Relaxed crystal structures

InGaSnO5 (P2/m), relaxed in r2SCAN:
{"group": "P2/m", "cell": {"a": 10.911, "b": 3.216, "c": 11.845, "beta": 99.16}, "sites": [["In", "2m", 0.3819, 0, 0.3299], ["In", "2n", 0.3031, 0.5, 0.0766], ["Ga", "2m", 0.4008, 0, 0.8483], ["Ga", "2n", 0.0853, 0.5, 0.2645], ["Sn", "1a", 0, 0, 0], ["Sn", "1c", 0, 0, 0.5], ["Sn", "2n", 0.3095, 0.5, 0.5926], ["O", "2m", 0.0482, 0, 0.334], ["O", "2m", 0.1852, 0, 0.0271], ["O", "2m", 0.3012, 0, 0.706], ["O", "2m", 0.3091, 0, 0.4845], ["O", "2m", 0.4273, 0, 0.1503], ["O", "2n", 0.0035, 0.5, 0.1156], ["O", "2n", 0.1156, 0.5, 0.548], ["O", "2n", 0.2538, 0.5, 0.2567], ["O", "2n", 0.3721, 0.5, 0.9164], ["O", "2n", 0.4953, 0.5, 0.636]]}

CaTi2SnO6 (Pmn21), relaxed in r2SCAN:
{"group": "Pmn2_1", "cell": {"a": 7.656, "b": 5.569, "c": 5.607}, "sites": [["Ca", "2a", 0, 0.7818, 0.993], ["Sn", "2a", 0, 0.2673, 0.5454], ["Ti", "4b", 0.2438, 0.7518, 0.4928], ["O", "2a", 0, 0.2287, -0.0442], ["O", "2a", 0, 0.7482, 0.4021], ["O", "4b", 0.2342, 0.0276, 0.6732], ["O", "4b", 0.2117, 0.5304, 0.7335]]}

CaTi2SnO6 (I4mm), relaxed in r2SCAN:
{"group": "I4mm", "cell": {"a": 5.341, "c": 8.958}, "sites": [["Ca", "2a", 0, 0, 0], ["Sn", "2a", 0, 0, 0.4963], ["Ti", "4b", 0, 0.5, 0.2842], ["O", "4b", 0, 0.5, 0.0904], ["O", "8c", 0.2469, 0.2469, 0.3429]]}

CaTi2SnO6 (Amm2), relaxed in PBEsol:
{"group": "Amm2", "cell": {"a": 3.703, "b": 7.484, "c": 9.083}, "sites": [["Ca", "2a", 0, 0, 0], ["Ti", "4e", 0.5, 0.2479, 0.2825], ["Sn", "2a", 0, 0, 0.5036], ["O", "2b", 0.5, 0, 0.367], ["O", "2b", 0.5, 0, 0.8181], ["O", "4d", 0, 0.2396, 0.3489], ["O", "4e", 0.5, 0.1976, 0.0954]]}

CaTi2SnO6 (Pmn21), relaxed in PBEsol:
{"group": "Pmn2_1", "cell": {"a": 7.653, "b": 5.525, "c": 5.539}, "sites": [["Ca", "2a", 0, 0.7836, 0.993], ["Sn", "2a", 0, 0.2695, 0.5366], ["Ti", "4b", 0.2452, 0.7515, 0.4939], ["O", "2a", 0, 0.229, -0.0315], ["O", "2a", 0, 0.7467, 0.4056], ["O", "4b", 0.2342, 0.033, 0.6747], ["O", "4b", 0.2122, 0.5356, 0.7454]]}

BaSnGeO5 (C2/c), relaxed in r2SCAN:
{"group": "C2/c", "cell": {"a": 7.1, "b": 9.568, "c": 7.412, "beta": 113.45}, "sites": [["Ba", "4e", 0, 0.3382, 0.25], ["Sn", "4a", 0, 0, 0], ["Ge", "4e", 0, 0.6918, 0.25], ["O", "4e", 0, 0.0687, 0.25], ["O", "8f", 0.0961, 0.2027, 0.6098], ["O", "8f", 0.1896, 0.4204, 0.9143]]}

RbSnO(AsO4) (Pna21), relaxed in r2SCAN:
{"group": "Pna2_1", "cell": {"a": 13.639, "b": 6.812, "c": 10.98}, "sites": [["Rb", "4a", 0.1116, 0.1889, 0], ["Rb", "4a", 0.122, 0.7788, 0.2544], ["Sn", "4a", 0.1257, 0.4996, 0.5629], ["Sn", "4a", 0.2492, 0.7541, 0.8122], ["As", "4a", 0.0019, 0.6674, 0.8142], ["As", "4a", 0.1764, 0.0029, 0.5609], ["O", "4a", 0.0114, 0.4887, 0.4329], ["O", "4a", 0.0127, 0.5241, 0.6885], ["O", "4a", 0.0974, 0.1897, 0.2908], ["O", "4a", 0.0987, 0.8169, 0.8367], ["O", "4a", 0.103, 0.1964, 0.5895], ["O", "4a", 0.1034, 0.8079, 0.5325], ["O", "4a", 0.222, 0.4689, 0.4284], ["O", "4a", 0.2293, 0.5475, 0.6863], ["O", "4a", 0.2444, 0.467, 0.1768], ["O", "4a", 0.248, 0.5307, 0.9399]]}
